Relaxed structures: F-43m CdS(110) on I-42d ZnSnAs2(110)

2 cells of CdS(110) on 1 of ZnSnAs2(110), with [1-12] along [1-11]; the film is strained by −0.1% and −0.2% in the plane and +0.2% along its normal. The learned potential PET-MAD placed the film on the substrate, for up to three pairs of terminations. DFT then relaxed up to 6 Å on each side of the interface, with the rest of the substrate held and the rest of the film rigid, and the same atoms of each slab alone.

The interface (22 As, 22 Cd, 22 S, 11 Sn and 11 Zn atoms), relaxed in r2SCAN+rVV10:
88
Lattice="7.1687 0 0 -2.3937 6.7572 0 0 0 57.6" pbc="T T F"
As 2.604 0.789 6.884
As 4.857 4.075 6.94
Zn 2.673 3.09 7.603
Sn -2.019 6.585 7.568
Zn 3.506 0.043 9.066
As 1.245 4.325 9.119
Sn -1.184 3.351 9.192
As 5.871 0.737 9.325
As 2.344 0.762 11.154
Sn 2.394 3.385 11.276
Zn -2.385 6.745 11.294
As 4.849 4.293 11.382
As 6.03 0.924 13.242
Sn 3.584 0 13.339
Zn -1.197 3.379 13.339
As 1.136 4.144 13.436
As 4.72 4.144 15.31
Sn 0 0 15.408
Zn 2.388 3.379 15.408
As 2.445 0.924 15.505
As 1.248 4.303 17.379
Zn 3.584 0 17.476
Sn -1.197 3.379 17.476
As 5.917 0.765 17.573
As 2.333 0.765 19.447
Zn 0 0 19.545
Sn 2.388 3.379 19.545
As 4.833 4.303 19.642
As 6.03 0.924 21.516
Sn 3.584 0 21.613
Zn -1.197 3.379 21.613
As 1.136 4.144 21.71
As 4.711 4.155 23.563
Sn 7.164 0.009 23.689
Zn 2.382 3.383 23.685
As 2.44 0.93 23.762
Zn 3.549 0.034 25.743
Sn -1.191 3.378 25.706
As 1.245 4.33 25.658
As 5.891 0.772 25.851
As 2.362 0.703 27.742
Sn 2.45 3.263 27.72
Zn 0.026 0.07 27.809
As 4.825 4.343 27.841
S 6.186 0.683 29.839
Cd -1.056 3.208 29.817
Cd 1.356 6.722 29.788
S 1.392 4.098 29.851
Cd 2.636 3.201 31.929
S 5.011 4.068 31.946
Cd -2.166 6.604 31.899
S 2.618 0.678 31.957
S 6.209 0.68 33.989
Cd -0.967 3.211 34.004
S 1.422 4.06 33.985
Cd 1.43 6.594 34.008
S 2.614 0.684 36.064
Cd 2.609 3.222 36.066
S 5.001 4.063 36.064
Cd -2.172 6.6 36.066
S 6.198 0.684 38.14
Cd -0.975 3.222 38.142
S 1.417 4.063 38.14
Cd 1.412 6.6 38.142
S 2.614 0.684 40.216
Cd 2.609 3.222 40.218
S 5.001 4.063 40.216
Cd -2.172 6.6 40.218
S 6.198 0.684 42.292
Cd -0.975 3.222 42.294
S 1.417 4.063 42.292
Cd 1.412 6.6 42.294
S 2.614 0.684 44.368
Cd 2.609 3.222 44.37
S 5.001 4.063 44.368
Cd -2.172 6.6 44.37
Cd -0.934 3.196 46.383
Cd 1.453 6.574 46.383
S 6.236 0.661 46.475
S 1.455 4.04 46.475
S 2.632 0.675 48.45
S 5.02 4.054 48.45
Cd 2.636 3.206 48.621
Cd -2.146 6.585 48.621
Cd -0.611 2.967 50.071
Cd 1.777 6.345 50.071
S 6.304 0.613 50.724
S 1.523 3.992 50.724

The strained slab of F-43m CdS(110) alone (22 Cd and 22 S atoms), relaxed in r2SCAN+rVV10:
44
Lattice="7.1687 0 0 -2.3937 6.7572 0 0 0 34.56" pbc="T T F"
S 6.289 0.618 6.773
S 1.508 3.996 6.773
Cd -0.627 2.972 7.425
Cd 1.761 6.35 7.426
Cd 2.62 3.211 8.876
Cd -2.161 6.59 8.876
S 2.617 0.68 9.046
S 5.004 4.058 9.046
S 6.221 0.666 11.023
S 1.44 4.045 11.023
Cd -0.95 3.2 11.112
Cd 1.438 6.579 11.112
S 2.598 0.69 13.127
Cd 2.593 3.227 13.129
S 4.985 4.069 13.127
Cd -2.188 6.606 13.129
S 6.182 0.69 15.203
Cd -0.991 3.227 15.205
S 1.401 4.069 15.203
Cd 1.396 6.606 15.205
S 2.598 0.69 17.279
Cd 2.593 3.227 17.281
S 4.985 4.069 17.279
Cd -2.188 6.606 17.281
S 6.182 0.69 19.355
Cd -0.991 3.227 19.357
S 1.401 4.069 19.355
Cd 1.396 6.606 19.357
S 2.598 0.69 21.431
Cd 2.593 3.227 21.433
S 4.985 4.069 21.431
Cd -2.188 6.606 21.433
Cd -0.951 3.201 23.446
Cd 1.437 6.58 23.446
S 6.22 0.667 23.538
S 1.439 4.045 23.538
S 2.616 0.68 25.513
S 5.003 4.059 25.513
Cd 2.619 3.211 25.684
Cd -2.162 6.59 25.684
Cd -0.627 2.972 27.134
Cd 1.76 6.351 27.134
S 6.288 0.619 27.787
S 1.507 3.997 27.787
